Relaxed surfaces of Ti5N4 (I4/m)

Miller indices refer to the conventional cell with roughly a = 6.7 Å, c = 4.2 Å. A slab's termination, or an adsorbate's site, needn't be the most stable one. Unless it was free, the lattice is the bulk crystal's, which may come from another functional.

A (001) slab (40 N and 50 Ti atoms), relaxed in r2SCAN:
90
Lattice="9.429 0 0 0.0001 9.4284 0 0 0 23.1989" pbc="T T F"
N 1.923 0.924 7.276
N 8.505 1.923 7.276
N 5.639 2.791 7.276
N 2.792 3.79 7.276
N 6.637 5.639 7.276
N 3.79 6.637 7.276
N 0.924 7.505 7.276
N 7.506 8.504 7.276
Ti 0 0 7.384
Ti 4.715 4.714 7.384
Ti 6.749 0.963 7.469
Ti 3.751 2.034 7.469
Ti 0.964 2.68 7.469
Ti 7.395 3.751 7.469
Ti 2.034 5.678 7.469
Ti 8.465 6.748 7.469
Ti 5.678 7.395 7.469
Ti 2.68 8.465 7.469
Ti 4.714 0 9.478
N 6.601 0.945 9.492
Ti 1.948 0.951 9.488
N 3.769 1.887 9.492
Ti 8.477 1.948 9.488
N 0.946 2.828 9.492
Ti 5.666 2.766 9.488
Ti 2.766 3.763 9.488
N 7.542 3.769 9.492
Ti 0 4.714 9.478
N 1.887 5.66 9.492
Ti 6.663 5.666 9.488
N 8.484 6.601 9.492
Ti 3.763 6.662 9.488
Ti 0.952 7.48 9.488
N 5.66 7.542 9.492
N 2.828 8.483 9.492
Ti 7.481 8.477 9.488
Ti 0 0 11.599
N 1.895 0.933 11.599
Ti 6.717 0.957 11.599
N 8.495 1.895 11.599
Ti 3.758 2.002 11.599
Ti 0.957 2.712 11.599
N 5.648 2.819 11.599
N 2.819 3.781 11.599
Ti 7.427 3.758 11.599
Ti 4.715 4.714 11.599
N 6.61 5.648 11.599
Ti 2.002 5.671 11.599
N 3.781 6.61 11.599
Ti 8.473 6.716 11.599
Ti 5.671 7.426 11.599
N 0.934 7.533 11.599
Ti 2.712 8.472 11.599
N 7.534 8.495 11.599
Ti 4.714 0 13.72
N 6.601 0.945 13.707
Ti 1.948 0.951 13.711
N 3.769 1.887 13.707
Ti 8.477 1.948 13.711
N 0.946 2.828 13.707
Ti 5.666 2.766 13.711
Ti 2.766 3.763 13.711
N 7.542 3.769 13.707
Ti 0 4.714 13.72
N 1.887 5.66 13.707
Ti 6.663 5.666 13.711
N 8.484 6.601 13.707
Ti 3.763 6.662 13.711
Ti 0.952 7.48 13.711
N 5.66 7.542 13.707
N 2.828 8.483 13.707
Ti 7.481 8.477 13.711
Ti 6.749 0.963 15.73
Ti 3.751 2.034 15.73
Ti 0.964 2.68 15.73
Ti 7.395 3.751 15.73
Ti 2.034 5.678 15.73
Ti 8.465 6.748 15.73
Ti 5.678 7.395 15.73
Ti 2.68 8.465 15.73
Ti 0 0 15.815
Ti 4.715 4.714 15.815
N 1.923 0.924 15.923
N 8.505 1.923 15.923
N 5.639 2.791 15.923
N 2.792 3.79 15.923
N 6.637 5.639 15.923
N 3.79 6.637 15.923
N 0.924 7.505 15.923
N 7.506 8.504 15.923

A (310) slab (24 N and 30 Ti atoms), relaxed in r2SCAN:
54
Lattice="4.2495 0 0 2.1247 10.5414 0 0 0 25.4338" pbc="T T F"
N 4.249 6.351 7.344
N 4.249 2.114 7.401
N 2.125 4.205 7.363
N 4.249 10.503 7.352
Ti 4.249 0.132 7.528
Ti 4.249 4.204 7.513
Ti 4.249 8.41 7.529
Ti 2.125 2.161 7.572
Ti 2.125 6.167 7.572
N 4.249 0.007 9.538
N 2.125 2.107 9.547
N 2.125 6.316 9.55
Ti 4.249 6.381 9.541
N 4.249 8.43 9.53
Ti 4.249 10.514 9.466
Ti 4.249 2.04 9.609
Ti 2.125 4.208 9.562
Ti 2.125 8.462 9.642
Ti 2.125 2.207 11.624
Ti 2.125 6.29 11.557
Ti 2.125 10.539 11.643
N 4.249 2.114 11.657
N 2.125 4.222 11.669
N 4.249 6.321 11.674
Ti 4.249 8.336 11.68
N 2.125 8.435 11.675
Ti 4.249 4.256 11.778
Ti 4.249 2.069 13.656
N 4.249 0.004 13.76
N 2.125 2.103 13.765
Ti 2.125 4.118 13.81
N 4.249 4.211 13.777
Ti 4.249 6.327 13.791
N 4.249 8.431 13.759
Ti 2.125 8.53 13.754
Ti 2.125 0.035 13.877
Ti 4.249 4.284 15.825
Ti 4.249 8.404 15.792
N 2.125 0.009 15.884
Ti 2.125 2.117 15.872
N 2.125 4.218 15.887
N 4.249 6.318 15.896
N 2.125 8.436 15.904
Ti 2.125 10.485 15.893
Ti 2.125 6.353 15.968
Ti 2.125 0.158 17.861
Ti 4.249 2.121 17.921
Ti 2.125 4.164 17.862
Ti 4.249 6.193 17.906
Ti 2.125 8.456 17.905
N 4.249 4.211 18.033
N 2.125 2.12 18.071
N 2.125 6.363 18.082
N 2.125 10.515 18.09
